Relaxed structures from a DFT study of N at the Σ7 (321)[-111] symmetric tilt grain boundary in fcc Rh

They can include metastable forms and reference structures, such as a clean host or a free molecule. Learned potentials proposed many of the starting structures, and made any amorphous part.

A bicrystal and its third vector (NRh144), relaxed in r2SCAN:
145
Lattice="8.7772 -4.1051 -0.0064 2.1943 8.2103 0.0016 -0.0141 0.0088 24.9683" pbc="T T T"
Rh 4.86 -0.436 0.523
Rh 2.666 3.671 0.522
Rh 9.246 3.675 0.524
Rh 2.856 1.183 0.847
Rh 9.44 1.189 0.835
Rh 7.238 5.288 0.85
Rh 9.318 -1.679 1.369
Rh 7.122 2.426 1.379
Rh 4.928 6.531 1.38
Rh 0.515 -0.154 1.898
Rh 7.098 -0.155 1.895
Rh 4.905 3.949 1.902
Rh 7.137 -2.773 2.424
Rh 4.943 1.328 2.428
Rh 2.748 5.433 2.426
Rh 4.93 -1.331 2.95
Rh 2.737 2.772 2.946
Rh 9.318 2.776 2.947
Rh 2.731 0.137 3.407
Rh 9.312 0.139 3.395
Rh 7.12 4.244 3.411
Rh 0.55 1.615 3.932
Rh 7.133 1.614 3.937
Rh 4.939 5.717 3.934
Rh 7.134 -1.025 4.435
Rh 4.94 3.078 4.446
Rh 2.746 7.185 4.443
Rh 4.942 0.435 4.971
Rh 2.747 4.538 4.956
Rh 9.328 4.544 4.965
Rh 4.939 -2.208 5.471
Rh 2.75 1.896 5.466
Rh 9.329 1.899 5.454
Rh 9.319 -0.734 5.938
Rh 2.74 -0.736 5.951
Rh 7.124 3.368 5.956
Rh 0.556 0.738 6.478
Rh 7.138 0.745 6.491
Rh 4.941 4.844 6.492
Rh 7.123 -1.892 6.971
Rh 4.934 2.213 6.981
Rh 2.739 6.317 6.967
Rh 4.936 -0.434 7.478
Rh 2.732 3.683 7.466
Rh 9.318 3.676 7.468
Rh 2.743 1.028 8.002
Rh 9.33 1.028 7.984
Rh 7.123 5.127 8.003
Rh 9.308 -1.613 8.45
Rh 7.134 2.496 8.511
Rh 4.947 6.599 8.507
Rh 0.557 -0.141 9
Rh 7.139 -0.135 9.027
Rh 4.945 3.968 9.041
Rh 7.118 -2.776 9.499
Rh 4.958 1.318 9.514
Rh 2.766 5.467 9.478
Rh 4.937 -1.323 10.024
Rh 2.792 2.761 9.996
Rh 9.324 2.789 10.016
Rh 2.779 0.132 10.573
Rh 9.268 0.216 10.557
Rh 7.146 4.27 10.565
Rh 0.504 1.558 11.024
Rh 7.133 1.692 11.102
Rh 4.964 5.79 11.082
N 1.621 3.102 11.537
Rh 6.998 -1.187 11.632
Rh 4.886 2.933 11.606
Rh 2.65 7.071 11.582
Rh 5.009 0.436 11.958
Rh 9.361 4.531 11.956
Rh 2.886 4.612 12.014
Rh 8.236 0.443 13.049
Rh 6.082 4.558 13.034
Rh 1.718 0.424 13.051
Rh 3.724 -1.162 13.365
Rh 8.085 2.937 13.362
Rh 1.557 2.989 13.496
Rh 6.03 -2.414 13.876
Rh 3.852 1.689 13.879
Rh 1.624 5.813 13.893
Rh 6.025 0.166 14.424
Rh 3.861 4.279 14.449
Rh 10.432 4.282 14.411
Rh 8.191 -1.317 14.96
Rh 6.008 2.794 14.952
Rh 3.809 6.893 14.954
Rh 1.624 1.329 15.479
Rh 8.207 1.35 15.464
Rh 6.023 5.453 15.467
Rh 3.823 -0.126 15.932
Rh 8.217 3.985 15.926
Rh 1.628 3.994 15.957
Rh 6.007 -1.596 16.462
Rh 3.813 2.507 16.459
Rh 10.393 2.511 16.457
Rh 8.203 -3.064 16.967
Rh 6.005 1.043 16.967
Rh 3.814 5.149 16.973
Rh 1.615 -0.425 17.503
Rh 8.2 -0.414 17.493
Rh 6.006 3.687 17.493
Rh 1.619 2.228 17.999
Rh 8.199 2.228 17.996
Rh 6.006 6.332 17.994
Rh 3.821 0.754 18.476
Rh 1.629 4.867 18.494
Rh 8.211 4.861 18.475
Rh 6.004 -0.725 19.013
Rh 3.811 3.379 19.016
Rh 10.391 3.38 19.011
Rh 8.209 -2.197 19.493
Rh 6.014 1.91 19.5
Rh 3.822 6.011 19.507
Rh 1.625 0.447 20.001
Rh 8.209 0.449 19.996
Rh 6.015 4.552 19.999
Rh 3.819 -1.014 20.525
Rh 1.625 3.092 20.526
Rh 8.208 3.092 20.526
Rh 6.013 -2.478 21.028
Rh 3.819 1.625 21.031
Rh 1.624 5.734 21.04
Rh 6.001 0.152 21.56
Rh 3.805 4.256 21.563
Rh 10.388 4.258 21.564
Rh 8.197 -1.317 22.014
Rh 6.003 2.787 22.021
Rh 3.809 6.893 22.024
Rh 1.629 1.345 22.541
Rh 8.21 1.346 22.539
Rh 6.017 5.45 22.54
Rh 3.785 -0.139 23.062
Rh 1.588 3.967 23.064
Rh 8.171 3.967 23.061
Rh 6.002 -1.666 23.592
Rh 3.807 2.439 23.594
Rh 10.392 2.442 23.59
Rh 8.32 -2.905 24.119
Rh 6.12 1.198 24.123
Rh 3.932 5.304 24.124
Rh 1.547 -0.419 24.442
Rh 8.127 -0.418 24.437
Rh 5.934 3.685 24.442

A bicrystal and its third vector (NRh48), relaxed in r2SCAN:
49
Lattice="4.3886 4.1051 -0.0021 -2.1943 4.1051 0.0068 -0.0337 0.0233 25.1294" pbc="T T T"
Rh 2.656 3.676 0.516
Rh 0.649 5.295 0.842
Rh 0.531 2.432 1.379
Rh -1.687 3.953 1.893
Rh 2.739 5.439 2.421
Rh 2.728 2.779 2.943
Rh 0.527 4.248 3.403
Rh 0.54 1.62 3.928
Rh -1.654 3.086 4.44
Rh 2.736 4.546 4.954
Rh 0.544 6.011 5.46
Rh 0.535 3.378 5.945
Rh 0.546 0.743 6.478
Rh 2.73 6.321 6.966
Rh 2.724 3.683 7.468
Rh 0.543 5.134 7.998
Rh 0.539 2.495 8.458
Rh -1.652 3.964 9.011
Rh 2.751 5.458 9.492
Rh 2.777 2.775 10.031
Rh 0.504 4.285 10.602
Rh 0.505 1.575 11.055
N 1.632 3.107 11.627
Rh 2.68 7.076 11.633
Rh 2.864 4.614 12.112
Rh -0.567 4.548 13.184
Rh 1.525 3.011 13.608
Rh 1.616 5.819 14.029
Rh 3.815 4.305 14.584
Rh -0.614 2.812 15.114
Rh -0.601 5.463 15.617
Rh 1.596 4.014 16.099
Rh 1.583 6.64 16.619
Rh 3.783 5.172 17.122
Rh -0.609 3.712 17.656
Rh 1.586 2.257 18.149
Rh 1.595 4.893 18.641
Rh 1.584 7.511 19.171
Rh -0.601 1.934 19.657
Rh -0.603 4.581 20.156
Rh 1.591 3.119 20.678
Rh 1.59 5.762 21.191
Rh 3.772 4.287 21.716
Rh -0.614 2.816 22.179
Rh -0.6 5.481 22.698
Rh 1.555 3.997 23.213
Rh 1.578 6.578 23.751
Rh -0.495 1.225 24.28
Rh -0.682 3.714 24.595
